Relaxed structures from a DFT study of a free-standing 0.62 nm thick (111) film of NiSi2 (Fm-3m); 6 atomic layers, both faces Si-terminated and cut 0.78 Å above the next Ni layer, with 8 H atoms/nm² adsorbed in an ordered layer on the top face

They can include metastable forms, forms that only their symmetry keeps from distorting, and reference structures, such as a clean host or a free molecule. Many lattices were held, and may come from another functional.

A film (1 H, 2 Ni and 4 Si atoms), relaxed in PBEsol:
7
Lattice="3.8064 0 0 1.9032 3.2965 0 0 0 19.7" pbc="T T F"
Si 3.844 0.113 7.553
Ni 3.826 2.3 8.268
Si 1.921 1.202 8.949
Si 3.768 2.3 10.559
Ni 1.903 1.226 11.314
Si 3.773 0.107 11.999
H 1.14 0.767 12.851

A film (1 H, 2 Ni and 4 Si atoms), relaxed in PBEsol:
7
Lattice="3.8064 0 0 1.9032 3.2965 0 0 0 19.7" pbc="T T F"
Si 5.445 3.144 7.366
Ni 3.541 2.045 8.076
Si 1.638 0.947 8.752
Si 3.541 2.045 10.47
Ni 1.638 0.947 11.019
Si 5.445 3.144 11.862
H 5.445 3.144 13.37

A film (1 H, 2 Ni and 4 Si atoms), relaxed in PBEsol:
7
Lattice="3.8064 0 0 1.9032 3.2965 0 0 0 19.7" pbc="T T F"
Si 1.907 3.133 7.588
Ni 3.81 2.053 8.304
Si 1.907 0.958 8.983
Si 3.81 2.124 10.595
Ni 1.907 0.981 11.349
Si 1.907 3.215 12.034
H 1.907 1.87 12.887

A film (1 H, 2 Ni and 4 Si atoms, net moment 0.5 μB), relaxed in r2SCAN:
7
Lattice="3.8064 0 0 1.9032 3.2965 0 0 0 19.7" pbc="T T F"
Si 1.907 2.968 7.495
Ni 3.81 1.867 8.219
Si 1.907 0.77 8.853
Si 3.81 1.906 10.618
Ni 1.907 0.807 11.128
Si 1.907 3.003 11.968
H 1.907 3.012 13.46
